Relaxed structures from a DFT study of a vacancy of Se beside a vacancy of Se in the same plane in free-standing monolayer SnSe (puckered)

They can include metastable forms and reference structures, such as a clean host or a free molecule. Learned potentials proposed many of the starting structures, and made any amorphous part.

A slab (Se48Sn50, charge +1, net moment 1 μB), relaxed in r2SCAN+rVV10:
98
Lattice="20.8404 0 0 0 22.4615 0 0 0 19" pbc="T T F"
Sn 4.419 0.372 7.742
Sn 4.095 4.549 7.668
Sn 8.396 -0.001 7.766
Sn 12.517 0.028 7.843
Sn 16.646 0.007 7.77
Se 6.254 2.7 7.791
Se 18.722 2.736 7.834
Sn 12.522 4.519 7.822
Sn 0.023 4.551 7.782
Sn 8.423 4.599 7.788
Sn 16.628 4.585 7.798
Se 2.083 2.602 7.929
Sn 4.169 9.03 7.902
Sn 8.326 9.018 7.918
Sn 12.503 9.001 7.945
Sn 16.668 9.022 7.921
Sn 20.829 9.026 7.903
Se 14.596 2.638 8.032
Se 10.425 2.658 8.038
Sn 4.175 13.494 7.992
Sn 8.341 13.509 7.981
Sn 16.661 13.503 7.981
Sn 20.835 13.49 7.991
Sn 12.493 13.56 8.01
Sn 0.08 17.987 8.032
Sn 4.091 18.006 8.039
Sn 12.5 18.032 7.983
Sn 8.293 18.078 8
Sn 16.702 18.052 7.995
Se 6.248 7.145 8.106
Se 10.409 7.118 8.141
Se 18.749 7.147 8.122
Se 2.082 7.15 8.097
Se 10.43 20.6 8.145
Se 18.823 20.637 8.062
Se 6.202 20.711 8.098
Se 14.582 7.139 8.165
Se 2.085 11.638 8.226
Se 6.277 11.627 8.233
Se 18.735 11.624 8.236
Se 10.43 11.673 8.237
Se 14.56 11.678 8.231
Se 14.603 20.615 8.152
Sn 20.616 0.26 8.321
Se 2.091 16.049 8.292
Se 6.172 16.217 8.261
Se 10.366 16.216 8.279
Se 14.628 16.192 8.273
Se 18.836 16.207 8.26
Se 2.124 21.337 8.915
Sn 2.765 1.317 10.231
Se 8.263 0.452 10.41
Se 16.746 0.465 10.424
Sn 19.056 2.014 10.414
Sn 5.966 2.125 10.383
Se 4.139 4.768 10.357
Se 12.506 0.444 10.494
Se 8.284 4.791 10.463
Se 12.509 4.836 10.505
Se 16.721 4.788 10.482
Se 20.835 4.797 10.456
Se 0.001 9.331 10.584
Se 4.172 9.338 10.582
Se 8.351 9.325 10.597
Se 12.493 9.34 10.617
Se 16.644 9.347 10.598
Se 8.323 13.917 10.646
Se 16.681 13.905 10.647
Se 12.503 18.475 10.646
Sn 10.376 2.303 10.716
Sn 14.626 2.324 10.71
Sn 2.073 6.64 10.744
Se 4.19 13.841 10.672
Se 20.823 13.842 10.67
Se 12.495 13.951 10.683
Se 0.043 18.405 10.7
Se 4.134 18.406 10.705
Se 8.234 18.537 10.672
Se 16.752 18.512 10.664
Sn 6.182 6.638 10.754
Sn 10.376 6.67 10.802
Sn 14.636 6.667 10.82
Sn 18.803 6.662 10.785
Sn 14.582 20.35 10.843
Sn 6.217 20.409 10.765
Sn 10.409 20.364 10.836
Sn 18.779 20.369 10.752
Sn 2.086 11.185 10.887
Sn 6.255 11.185 10.894
Sn 10.409 11.196 10.896
Sn 14.58 11.205 10.892
Sn 18.753 11.186 10.897
Sn 6.236 15.741 10.935
Sn 18.77 15.726 10.935
Sn 10.401 15.789 10.936
Sn 14.596 15.782 10.931
Sn 2.09 15.668 10.96
Sn 2.086 20.077 11.332

A slab (Se48Sn50, charge +1, net moment 1 μB), relaxed in r2SCAN+rVV10:
98
Lattice="20.8404 0 0 0 22.4615 0 0 0 19" pbc="T T F"
Sn 20.745 4.726 7.794
Sn 0.079 22.363 7.756
Se 1.869 2.822 7.88
Sn 16.683 4.503 8
Sn 0.025 9.045 8.047
Sn 12.492 0.006 8.144
Sn 16.692 0.062 8.086
Se 18.79 2.671 8.139
Sn 8.461 4.602 8.111
Sn 12.58 4.551 8.112
Sn 4.159 9.02 8.114
Sn 16.687 9.143 8.101
Sn 4.184 4.207 8.151
Sn 8.234 8.951 8.184
Sn 12.603 9.113 8.192
Sn 0.029 13.528 8.17
Sn 4.191 13.515 8.195
Sn 16.604 13.452 8.189
Sn 8.303 13.564 8.242
Sn 12.355 13.641 8.25
Sn 20.807 17.873 8.189
Sn 12.461 17.996 8.236
Sn 16.645 18.043 8.198
Sn 8.218 22.423 8.232
Se 14.625 2.632 8.344
Se 2.08 7.142 8.288
Se 18.711 7.263 8.334
Sn 4.133 18.066 8.265
Sn 8.206 18.207 8.296
Se 10.488 2.725 8.386
Se 10.156 6.843 8.368
Se 6.185 7.131 8.415
Se 14.615 7.23 8.351
Se 14.384 11.509 8.392
Se 2.093 11.66 8.43
Se 18.728 11.676 8.381
Se 18.676 16.045 8.401
Se 14.614 20.636 8.413
Se 18.857 20.684 8.385
Se 6.26 11.634 8.457
Se 10.377 11.706 8.482
Se 2.066 16.085 8.473
Se 10.437 16.115 8.513
Se 6.192 16.215 8.532
Se 14.623 16.189 8.509
Se 6.281 20.469 8.473
Se 10.387 20.632 8.5
Se 2.25 20.813 8.593
Se 5.37 1.76 8.745
Sn 1.147 1.52 10.086
Sn 3.759 0.108 10.199
Se 20.792 4.917 10.513
Se 16.808 0.473 10.735
Se 7.946 4.488 10.748
Se 16.769 4.842 10.679
Se 20.837 9.384 10.722
Se 12.549 0.445 10.798
Sn 18.987 2.437 10.786
Se 3.984 4.78 10.772
Se 12.599 4.965 10.789
Se 4.139 9.344 10.8
Se 16.658 9.448 10.792
Se 8.381 0.464 10.894
Se 12.308 9.151 10.863
Se 8.3 9.356 10.851
Se 16.55 13.723 10.865
Se 4.165 13.854 10.872
Se 8.312 13.9 10.922
Se 12.515 13.907 10.93
Se 20.795 13.852 10.857
Se 20.755 18.247 10.853
Se 12.558 18.411 10.905
Se 16.766 18.509 10.87
Sn 14.698 2.279 11.022
Sn 2.036 6.741 10.953
Sn 10.569 6.85 11.032
Sn 14.724 6.773 11.012
Sn 18.8 6.785 10.979
Se 4.071 18.377 10.971
Se 8.34 18.382 10.991
Sn 18.793 20.333 11.044
Sn 10.501 2.317 11.059
Sn 6.054 6.577 11.064
Sn 2.088 11.216 11.09
Sn 6.216 11.218 11.117
Sn 10.327 11.21 11.13
Sn 14.612 11.298 11.051
Sn 18.792 11.26 11.056
Sn 18.698 15.648 11.072
Sn 2.082 15.691 11.142
Sn 6.176 20.322 11.123
Sn 14.616 20.338 11.091
Sn 6.344 2.299 11.244
Sn 6.243 15.747 11.184
Sn 14.539 15.747 11.168
Sn 10.383 15.818 11.165
Sn 1.95 20.046 11.198
Sn 10.434 20.238 11.177

A slab (Se48Sn50, charge +1, net moment 1 μB), relaxed in r2SCAN+rVV10:
98
Lattice="20.8404 0 0 0 22.4615 0 0 0 19" pbc="T T F"
Sn 20.592 0.369 7.742
Sn 0.071 4.55 7.669
Sn 8.363 0.004 7.778
Sn 12.493 0.031 7.849
Sn 16.614 -0.001 7.772
Se 6.288 2.741 7.82
Se 18.756 2.7 7.794
Sn 12.486 4.517 7.825
Sn 4.147 4.555 7.78
Sn 8.382 4.588 7.797
Sn 16.586 4.598 7.794
Se 2.084 2.606 7.924
Sn 0 9.03 7.909
Sn 4.18 9.028 7.907
Sn 8.342 9.023 7.925
Sn 16.683 9.018 7.923
Se 10.411 2.637 8.033
Se 14.584 2.657 8.041
Sn 12.507 9.002 7.952
Sn 4.175 13.49 7.997
Sn 8.349 13.504 7.989
Sn 16.67 13.509 7.99
Sn 20.834 13.494 7.999
Sn 12.518 13.561 8.019
Sn 0.079 18.006 8.046
Sn 4.088 17.99 8.041
Sn 8.309 18.049 8.001
Sn 12.51 18.032 7.995
Sn 16.717 18.079 8.009
Se 6.26 7.149 8.122
Se 14.6 7.117 8.147
Se 18.761 7.146 8.112
Se 2.088 7.151 8.101
Se 6.191 20.623 8.071
Se 18.808 20.71 8.105
Se 10.429 7.141 8.17
Se 2.084 11.638 8.232
Se 6.276 11.625 8.242
Se 18.733 11.625 8.241
Se 10.45 11.679 8.237
Se 14.581 11.674 8.246
Se 10.407 20.616 8.156
Se 14.58 20.602 8.152
Sn 4.384 0.244 8.267
Se 2.078 16.049 8.3
Se 6.173 16.209 8.265
Se 10.384 16.191 8.286
Se 14.643 16.217 8.289
Se 18.837 16.219 8.27
Se 2.048 21.329 8.906
Sn 1.416 1.312 10.224
Se 8.252 0.47 10.429
Se 16.748 0.455 10.416
Sn 5.922 1.992 10.385
Sn 19.051 2.118 10.384
Se 0.031 4.766 10.359
Se 12.5 0.447 10.5
Se 4.179 4.791 10.455
Se 8.288 4.789 10.481
Se 12.499 4.833 10.508
Se 16.726 4.79 10.469
Se -0.001 9.336 10.589
Se 4.168 9.331 10.588
Se 8.365 9.346 10.602
Se 12.518 9.341 10.623
Se 16.659 9.322 10.602
Sn 10.376 2.327 10.711
Sn 14.631 2.305 10.72
Sn 2.098 6.633 10.746
Se 4.187 13.841 10.676
Se 20.819 13.839 10.679
Se 8.328 13.905 10.655
Se 12.516 13.948 10.693
Se 16.688 13.918 10.655
Se 0.037 18.41 10.712
Se 4.124 18.403 10.71
Se 8.26 18.51 10.67
Se 12.506 18.48 10.656
Se 16.776 18.54 10.681
Sn 18.829 6.636 10.759
Sn 6.207 6.661 10.785
Sn 10.371 6.665 10.825
Sn 14.632 6.668 10.808
Sn 6.23 20.363 10.761
Sn 10.426 20.352 10.848
Sn 14.6 20.368 10.844
Sn 18.792 20.411 10.772
Sn 2.084 11.185 10.892
Sn 6.256 11.185 10.903
Sn 10.43 11.204 10.898
Sn 14.602 11.195 10.905
Sn 18.755 11.181 10.901
Sn 6.239 15.727 10.94
Sn 18.775 15.741 10.943
Sn 10.415 15.779 10.943
Sn 14.61 15.788 10.946
Sn 2.079 15.666 10.967
Sn 2.084 20.083 11.331

A slab (Se48Sn50, charge +2), relaxed in HSE06:
98
Lattice="20.9809 0 0 0 22.5508 0 0 0 19" pbc="T T F"
Sn 20.686 0.47 7.716
Sn 0.013 4.66 7.724
Se 18.855 2.683 7.836
Sn 16.692 0.039 7.855
Se 1.968 2.725 7.917
Sn 16.67 4.606 7.879
Sn 0.017 9.044 7.916
Sn 16.837 9.118 7.939
Sn 12.546 0.017 8.041
Sn 12.607 4.596 8
Sn 12.636 9.042 8.021
Sn 4.177 9.051 7.995
Sn 8.296 9.05 8.043
Sn 16.747 13.513 7.971
Sn 0.026 13.578 7.989
Sn 4.203 13.555 8.043
Sn 12.541 13.597 8.021
Sn 0.045 18.024 7.961
Sn 16.804 18.157 8.006
Sn 4.151 4.395 8.072
Sn 8.534 4.692 8.094
Se 2.092 7.136 8.146
Se 18.866 7.223 8.146
Sn 8.382 13.56 8.065
Sn 12.588 18.123 8.087
Se 18.913 20.874 8.077
Sn 8.372 0.103 8.23
Se 14.662 2.691 8.161
Se 10.314 6.99 8.206
Se 14.724 7.209 8.159
Se 14.572 11.605 8.162
Se 2.104 11.702 8.225
Se 18.869 11.714 8.151
Se 18.913 16.232 8.205
Sn 4.212 18.112 8.18
Sn 8.399 18.135 8.2
Se 14.649 20.693 8.214
Se 10.515 2.758 8.298
Se 6.258 7.194 8.264
Se 6.299 11.664 8.265
Se 10.487 11.72 8.258
Se 2.134 16.185 8.281
Se 10.465 16.241 8.307
Se 14.731 16.296 8.261
Se 6.249 16.275 8.364
Se 10.437 20.728 8.384
Se 5.781 2.149 8.548
Se 6.275 20.798 8.596
Se 2.303 21.623 8.879
Sn 4.649 0.04 9.89
Sn 1.384 1.418 10.204
Sn 19.136 2.192 10.443
Se 20.945 4.832 10.428
Se 16.853 0.458 10.516
Se 16.849 4.848 10.544
Se 20.961 9.421 10.588
Se 16.781 9.468 10.62
Se 16.746 13.876 10.642
Se 0.063 18.551 10.609
Se 12.633 0.445 10.698
Se 4.095 4.902 10.708
Se 12.675 5.015 10.679
Se 12.489 9.265 10.69
Se 4.152 9.387 10.677
Se 8.386 9.43 10.714
Se 4.179 13.91 10.728
Se 8.391 13.924 10.744
Se 20.947 13.922 10.673
Se 12.633 13.977 10.692
Se 16.926 18.607 10.677
Sn 18.927 20.51 10.739
Sn 14.782 2.315 10.839
Se 8.195 4.761 10.751
Sn 2.015 6.748 10.82
Sn 18.944 6.722 10.8
Sn 14.833 6.801 10.848
Sn 14.716 11.288 10.831
Sn 18.914 11.318 10.833
Se 12.65 18.486 10.768
Se 8.46 0.573 10.898
Sn 6.122 6.777 10.937
Sn 10.66 6.912 10.886
Sn 2.068 11.267 10.894
Sn 6.253 11.27 10.935
Sn 10.439 11.279 10.924
Sn 2.083 15.772 10.95
Sn 14.695 15.835 10.916
Sn 18.859 15.763 10.873
Se 8.468 18.394 10.894
Se 4.153 18.482 10.878
Sn 14.753 20.408 10.899
Sn 10.612 2.369 10.986
Sn 6.283 15.741 11.021
Sn 10.513 15.807 10.968
Sn 10.592 20.356 11.047
Sn 6.516 2.581 11.156
Sn 6.431 20.166 11.242
Sn 2.092 20.247 11.284

A slab (Se48Sn50, charge +1, net moment 1 μB), relaxed in HSE06:
98
Lattice="20.9809 0 0 0 22.5508 0 0 0 19" pbc="T T F"
Sn 4.457 0.401 7.739
Se 6.299 2.71 7.744
Sn 4.122 4.564 7.679
Sn 8.449 0.013 7.769
Sn 12.603 0.042 7.848
Sn 16.764 0.023 7.785
Se 18.843 2.76 7.807
Sn 12.611 4.55 7.83
Sn 0.024 4.57 7.794
Sn 8.49 4.627 7.793
Sn 16.741 4.613 7.801
Se 2.106 2.619 7.927
Sn 12.589 9.043 7.934
Sn 4.198 9.067 7.897
Sn 8.382 9.061 7.909
Sn 16.783 9.067 7.914
Sn 20.973 9.063 7.9
Se 10.502 2.683 7.985
Se 14.695 2.658 7.981
Se 2.098 7.179 8.039
Se 6.294 7.185 8.049
Sn 20.979 13.549 7.981
Sn 4.202 13.554 7.98
Sn 8.398 13.567 7.965
Sn 12.578 13.613 7.988
Sn 16.773 13.557 7.967
Sn 0.061 18.055 8.017
Sn 4.132 18.074 8.016
Sn 12.585 18.114 7.973
Sn 16.811 18.125 7.982
Sn 8.356 18.154 7.98
Se 18.952 20.733 8.041
Se 10.479 7.151 8.076
Se 14.681 7.179 8.103
Se 18.876 7.186 8.062
Se 10.502 20.692 8.08
Se 14.705 20.709 8.09
Se 6.253 20.808 8.051
Se 2.101 11.69 8.158
Se 6.318 11.68 8.16
Se 10.5 11.726 8.168
Se 14.659 11.726 8.16
Se 18.864 11.676 8.164
Se 2.103 16.127 8.222
Se 6.219 16.284 8.197
Se 10.442 16.285 8.203
Se 14.727 16.262 8.202
Se 18.955 16.268 8.201
Sn 20.749 0.267 8.322
Se 2.128 21.469 8.944
Sn 2.799 1.359 10.234
Sn 6.032 2.165 10.341
Se 8.322 0.461 10.415
Se 16.856 0.475 10.439
Sn 19.143 2.059 10.389
Se 4.181 4.801 10.363
Se 12.591 0.452 10.5
Se 8.349 4.828 10.465
Se 16.828 4.826 10.483
Se 20.965 4.845 10.46
Se 12.596 4.87 10.512
Se 0.004 9.376 10.579
Se 4.201 9.383 10.575
Se 8.409 9.377 10.586
Se 12.576 9.388 10.602
Se 16.758 9.4 10.588
Se 8.382 13.978 10.629
Se 16.791 13.958 10.633
Se 8.301 18.606 10.65
Se 12.588 18.552 10.634
Sn 10.448 2.321 10.661
Sn 14.718 2.346 10.657
Sn 2.089 6.68 10.687
Sn 6.232 6.684 10.697
Sn 10.453 6.718 10.74
Sn 18.924 6.714 10.727
Se 4.218 13.905 10.658
Se 20.967 13.905 10.659
Se 12.58 14.009 10.659
Se 0.035 18.473 10.688
Se 4.166 18.483 10.683
Se 16.853 18.579 10.65
Sn 18.885 20.432 10.726
Sn 6.285 20.483 10.714
Sn 14.732 6.714 10.76
Sn 2.102 11.239 10.818
Sn 6.297 11.242 10.821
Sn 18.883 11.243 10.825
Sn 10.481 11.254 10.828
Sn 14.678 11.261 10.822
Sn 10.482 20.448 10.767
Sn 14.675 20.431 10.778
Sn 2.105 15.741 10.889
Sn 6.28 15.808 10.869
Sn 14.692 15.845 10.859
Sn 18.894 15.786 10.874
Sn 10.474 15.855 10.86
Sn 2.097 20.13 11.321

A slab (Se48Sn50, charge +1, net moment 1 μB), relaxed in HSE06:
98
Lattice="20.9809 0 0 0 22.5508 0 0 0 19" pbc="T T F"
Sn 20.9 4.754 7.837
Sn 0.091 22.423 7.759
Se 1.883 2.843 7.886
Sn 16.809 4.523 8.025
Sn 16.817 0.068 8.123
Se 18.923 2.689 8.12
Sn 12.682 4.578 8.136
Sn 8.565 4.652 8.102
Sn 0.035 9.094 8.076
Sn 4.201 9.066 8.137
Sn 16.821 9.195 8.135
Sn 12.591 0.01 8.172
Sn 4.217 4.203 8.163
Sn 8.301 8.992 8.196
Sn 12.732 9.175 8.209
Sn 16.741 13.51 8.221
Sn 0.044 13.591 8.204
Sn 4.23 13.573 8.221
Sn 20.951 17.941 8.22
Sn 16.763 18.109 8.227
Sn 8.286 22.5 8.249
Se 14.735 2.646 8.314
Se 10.581 2.746 8.347
Se 10.254 6.89 8.343
Se 2.098 7.188 8.254
Se 14.736 7.273 8.319
Se 18.852 7.301 8.296
Sn 8.375 13.623 8.265
Sn 12.447 13.709 8.278
Sn 4.172 18.132 8.287
Sn 12.561 18.06 8.263
Sn 8.263 18.285 8.324
Se 6.241 7.169 8.371
Se 14.51 11.561 8.374
Se 2.119 11.714 8.396
Se 6.314 11.686 8.417
Se 18.87 11.732 8.356
Se 18.812 16.109 8.387
Se 2.084 16.151 8.444
Se 14.723 20.721 8.384
Se 18.986 20.761 8.373
Se 10.46 11.763 8.451
Se 10.537 16.163 8.481
Se 14.731 16.247 8.486
Se 6.241 16.283 8.502
Se 6.353 20.53 8.459
Se 10.467 20.715 8.465
Se 2.26 20.89 8.623
Se 5.383 1.751 8.769
Sn 1.144 1.537 10.074
Sn 3.752 0.122 10.217
Se 20.943 4.943 10.551
Se 8.01 4.509 10.732
Se 16.899 4.865 10.706
Se 12.64 0.45 10.825
Se 16.924 0.481 10.77
Sn 19.085 2.478 10.766
Se 4.033 4.828 10.775
Se 12.701 4.997 10.812
Se 0.012 9.427 10.754
Se 4.182 9.383 10.823
Se 16.793 9.493 10.828
Se 8.447 0.471 10.909
Sn 2.067 6.784 10.915
Sn 18.942 6.823 10.941
Se 12.412 9.195 10.879
Se 8.37 9.402 10.862
Se 16.677 13.781 10.897
Se 4.207 13.913 10.898
Se 20.951 13.912 10.891
Se 8.378 13.959 10.944
Se 20.903 18.316 10.885
Se 12.648 18.486 10.93
Se 16.878 18.578 10.895
Sn 10.575 2.332 11.019
Sn 14.8 2.291 10.991
Sn 6.117 6.613 11.019
Sn 14.832 6.812 10.976
Sn 10.673 6.9 11.006
Sn 18.938 11.314 11.03
Sn 14.749 11.361 11.03
Se 12.61 13.964 10.959
Se 4.112 18.448 10.993
Se 8.407 18.459 11.018
Sn 18.913 20.397 11.033
Sn 2.12 11.265 11.055
Sn 6.274 11.27 11.076
Sn 10.41 11.258 11.096
Sn 18.847 15.713 11.056
Sn 2.114 15.758 11.112
Sn 14.644 15.806 11.145
Sn 10.467 15.883 11.132
Sn 10.514 20.321 11.141
Sn 6.231 20.392 11.108
Sn 14.718 20.422 11.059
Sn 6.413 2.317 11.241
Sn 6.298 15.813 11.154
Sn 1.979 20.103 11.221

A slab (Se48Sn50), relaxed in HSE06:
98
Lattice="20.9809 0 0 0 22.5508 0 0 0 19" pbc="T T F"
Sn 8.442 0.024 7.825
Sn 4.441 0.322 7.753
Se 6.295 2.727 7.832
Sn 4.116 4.563 7.788
Sn 16.719 22.539 7.802
Sn 12.596 0.044 7.911
Sn 0.015 4.51 7.923
Sn 12.616 4.549 7.935
Sn 8.454 4.62 7.881
Sn 16.799 4.569 7.939
Se 18.847 20.642 7.885
Se 2.12 2.621 7.985
Se 10.49 2.686 8.048
Se 18.88 2.693 8.041
Sn 12.598 9.044 8.008
Sn 16.792 9.048 8.015
Sn 20.975 9.048 8.003
Sn 4.191 9.065 7.984
Sn 8.391 9.061 8.004
Sn 4.198 13.545 8.034
Sn 8.397 13.552 8.01
Sn 16.782 13.573 8.024
Sn 20.974 13.558 8.036
Sn 0.075 18.078 8.012
Sn 4.141 18.078 8.046
Sn 8.358 18.134 8.017
Sn 12.57 18.078 7.996
Sn 16.787 18.119 8.015
Sn 20.666 0.202 8.096
Se 14.711 2.658 8.06
Se 2.102 7.186 8.144
Se 6.294 7.192 8.14
Sn 12.587 13.62 8.054
Se 10.495 20.703 8.111
Se 14.662 20.68 8.113
Se 6.273 20.771 8.061
Se 10.499 7.158 8.167
Se 14.681 7.173 8.187
Se 18.881 7.174 8.176
Se 2.093 11.691 8.214
Se 6.314 11.671 8.215
Se 10.492 11.715 8.214
Se 14.681 11.737 8.218
Se 18.864 11.682 8.225
Se 2.112 16.128 8.225
Se 10.429 16.25 8.229
Se 14.682 16.214 8.203
Se 6.226 16.274 8.211
Se 18.969 16.287 8.2
Se 2.154 21.393 8.83
Sn 2.713 1.213 10.218
Sn 5.941 2.07 10.389
Se 8.301 0.443 10.468
Se 16.855 0.356 10.463
Sn 19.331 1.683 10.534
Se 4.189 4.798 10.47
Sn 18.936 20.617 10.543
Se 12.586 0.453 10.559
Se 0.014 4.83 10.575
Se 8.359 4.839 10.551
Se 12.597 4.841 10.611
Se 16.791 4.859 10.602
Sn 10.443 2.309 10.716
Sn 14.756 2.297 10.72
Se 0 9.397 10.674
Se 4.201 9.408 10.654
Se 8.414 9.391 10.671
Se 12.585 9.43 10.668
Se 16.761 9.412 10.681
Se 4.208 13.927 10.703
Se 20.965 13.939 10.701
Se 8.373 13.972 10.667
Se 12.58 14.008 10.714
Se 16.81 14.012 10.679
Se 0.066 18.529 10.662
Se 4.189 18.463 10.707
Se 12.561 18.512 10.653
Se 16.823 18.523 10.665
Se 8.307 18.595 10.684
Sn 6.284 20.47 10.723
Sn 2.084 6.664 10.792
Sn 6.227 6.682 10.783
Sn 10.459 6.705 10.823
Sn 14.732 6.721 10.848
Sn 18.939 6.68 10.837
Sn 10.487 20.433 10.792
Sn 14.711 20.352 10.803
Sn 2.1 11.261 10.875
Sn 6.302 11.255 10.876
Sn 10.486 11.287 10.875
Sn 14.681 11.289 10.879
Sn 18.883 11.264 10.884
Sn 2.094 15.786 10.894
Sn 6.28 15.813 10.884
Sn 10.484 15.842 10.889
Sn 14.718 15.91 10.868
Sn 18.897 15.858 10.876
Sn 2.129 20.18 11.247

A slab (Se48Sn50), relaxed in HSE06:
98
Lattice="20.9809 0 0 0 22.5508 0 0 0 19" pbc="T T F"
Sn 0.08 4.557 7.586
Sn 20.701 0.438 7.701
Se 18.866 2.662 7.674
Sn 16.622 4.603 7.732
Sn 16.785 9.059 7.737
Sn 20.953 9.066 7.748
Sn 4.169 4.515 7.772
Sn 8.351 4.523 7.777
Sn 12.493 4.503 7.786
Sn 12.57 9.037 7.786
Sn 4.188 9.057 7.795
Sn 8.37 9.051 7.803
Sn 12.6 13.566 7.813
Sn 16.782 13.585 7.805
Sn 16.718 22.542 7.779
Sn 12.492 0.023 7.927
Se 2.054 2.652 7.86
Se 6.284 2.682 7.944
Se 14.704 7.14 7.929
Se 2.076 7.185 7.915
Se 18.866 7.181 7.91
Se 14.68 11.684 7.94
Sn 0 13.601 7.861
Sn 4.183 13.593 7.926
Sn 8.39 13.552 7.884
Sn 12.576 18.125 7.947
Sn 16.789 18.143 7.886
Se 14.626 2.66 7.959
Se 6.277 7.174 7.98
Se 10.479 7.179 7.975
Se 2.095 11.712 8.027
Se 10.488 11.696 7.996
Se 18.887 11.721 7.973
Se 18.911 16.251 8.013
Sn 0.026 18.092 8.006
Se 10.441 2.613 8.068
Se 6.292 11.69 8.052
Se 10.466 16.234 8.113
Se 14.698 16.28 8.067
Sn 8.392 18.118 8.112
Se 14.64 20.69 8.076
Se 18.928 20.822 8.056
Sn 8.248 22.539 8.091
Se 2.136 16.192 8.207
Se 6.228 16.266 8.235
Sn 4.188 18.119 8.159
Se 10.401 20.7 8.227
Se 6.17 20.742 8.698
Se 2.303 21.622 8.92
Sn 1.369 1.415 10.157
Sn 4.567 22.394 10.168
Sn 19.096 2.192 10.285
Se 20.96 4.842 10.265
Se 16.824 0.48 10.412
Se 16.813 4.849 10.386
Se 4.144 4.921 10.419
Se 8.354 4.902 10.446
Se 12.591 4.947 10.438
Se 12.614 9.395 10.444
Se 16.778 9.417 10.396
Se 20.948 9.411 10.417
Se 4.163 9.393 10.468
Se 8.403 9.408 10.47
Se 12.634 13.896 10.474
Se 16.795 13.93 10.454
Se 20.938 13.924 10.534
Se 12.585 0.442 10.569
Sn 14.719 2.321 10.643
Sn 6.206 2.393 10.598
Sn 2.044 6.749 10.572
Sn 18.918 6.729 10.561
Sn 6.222 6.767 10.649
Sn 10.464 6.801 10.639
Sn 14.716 6.774 10.606
Sn 14.713 11.323 10.611
Sn 18.859 11.294 10.636
Se 4.187 13.868 10.609
Se 8.413 13.893 10.558
Se 20.928 18.372 10.633
Se 12.631 18.486 10.624
Se 16.84 18.522 10.563
Se 8.341 0.561 10.7
Sn 2.062 11.265 10.679
Sn 6.273 11.253 10.706
Sn 10.51 11.258 10.663
Sn 14.725 15.756 10.716
Sn 18.941 15.934 10.704
Sn 18.961 20.308 10.713
Sn 14.719 20.401 10.746
Sn 10.473 2.362 10.756
Sn 10.519 15.788 10.77
Se 8.542 18.278 10.782
Sn 2.044 15.741 10.852
Sn 6.305 15.69 10.872
Se 4.172 18.328 10.877
Sn 10.542 20.302 10.884
Sn 6.336 19.993 11.297
Sn 2.592 20.483 11.414

A slab (Se48Sn50, charge -1, net moment 1 μB), relaxed in r2SCAN+rVV10:
98
Lattice="20.8404 0 0 0 22.4615 0 0 0 19" pbc="T T F"
Sn 8.406 0.01 7.905
Sn 4.153 17.969 7.922
Se 6.334 20.546 7.892
Se 2.179 20.568 7.914
Sn 0.107 0.04 8.02
Sn 16.707 0.058 8.013
Sn 0.01 17.993 7.965
Sn 4.344 0.026 8.053
Sn 12.526 0.066 8.064
Sn 0.089 4.46 8.08
Sn 16.689 4.577 8.137
Sn 4.181 13.492 8.103
Sn 20.83 13.489 8.117
Sn 8.381 17.983 8.053
Sn 12.542 18.007 8.103
Sn 16.699 18.059 8.124
Se 18.789 2.693 8.236
Sn 4.048 4.387 8.224
Sn 8.241 4.5 8.181
Sn 12.49 4.546 8.15
Sn 0.007 9.018 8.187
Sn 4.154 8.995 8.198
Sn 8.296 8.975 8.206
Sn 12.471 9.003 8.233
Sn 16.659 9.026 8.195
Sn 8.337 13.523 8.165
Sn 12.498 13.527 8.198
Sn 16.653 13.501 8.168
Se 2.068 16.101 8.228
Se 18.788 20.645 8.182
Se 6.168 2.603 8.297
Se 10.386 2.676 8.297
Se 14.603 2.692 8.316
Se 6.279 16.121 8.26
Se 10.475 16.115 8.347
Se 18.75 16.147 8.3
Se 10.456 20.632 8.271
Se 14.611 20.664 8.301
Se 6.216 7.111 8.443
Se 14.57 7.138 8.444
Se 18.751 7.164 8.407
Se 2.084 11.639 8.383
Se 6.267 11.641 8.411
Se 14.576 11.629 8.436
Se 18.734 11.631 8.412
Se 10.425 11.653 8.437
Se 14.63 16.17 8.395
Se 2.006 2.492 8.496
Se 10.388 7.111 8.451
Se 2.079 7.161 8.455
Sn 2.036 20.406 10.531
Sn 6.109 20.438 10.55
Se 8.221 0.344 10.571
Se 0.033 18.43 10.616
Se 4.133 18.45 10.56
Se 12.492 0.439 10.718
Se 16.765 0.428 10.675
Sn 1.148 1.114 10.72
Sn 5.612 1.41 10.672
Se 20.814 4.856 10.749
Se 4.165 13.943 10.746
Se 8.313 18.41 10.698
Sn 19.037 2.158 10.825
Se 8.278 4.797 10.843
Se 12.48 4.83 10.828
Se 16.703 4.844 10.813
Se 20.835 9.423 10.844
Se 0.007 13.935 10.766
Se 16.688 13.937 10.82
Se 8.321 13.971 10.815
Se 12.525 18.447 10.754
Se 16.748 18.497 10.791
Sn 18.846 20.367 10.822
Sn 10.295 2.242 10.939
Se 4.129 4.799 10.867
Se 4.163 9.413 10.857
Se 8.323 9.397 10.86
Se 12.484 9.391 10.888
Se 16.658 9.397 10.858
Se 12.511 13.947 10.851
Sn 2.092 15.826 10.912
Sn 6.228 15.864 10.937
Sn 10.373 20.265 10.947
Sn 14.632 2.264 10.968
Sn 18.781 15.823 10.969
Sn 10.385 15.858 11.022
Sn 14.613 20.334 10.973
Sn 6.167 6.644 11.104
Sn 2.092 6.663 11.108
Sn 10.341 6.662 11.105
Sn 14.6 6.687 11.093
Sn 18.796 6.722 11.06
Sn 2.082 11.286 11.055
Sn 6.245 11.273 11.077
Sn 10.401 11.262 11.097
Sn 14.571 11.263 11.098
Sn 18.745 11.267 11.079
Sn 14.593 15.795 11.057
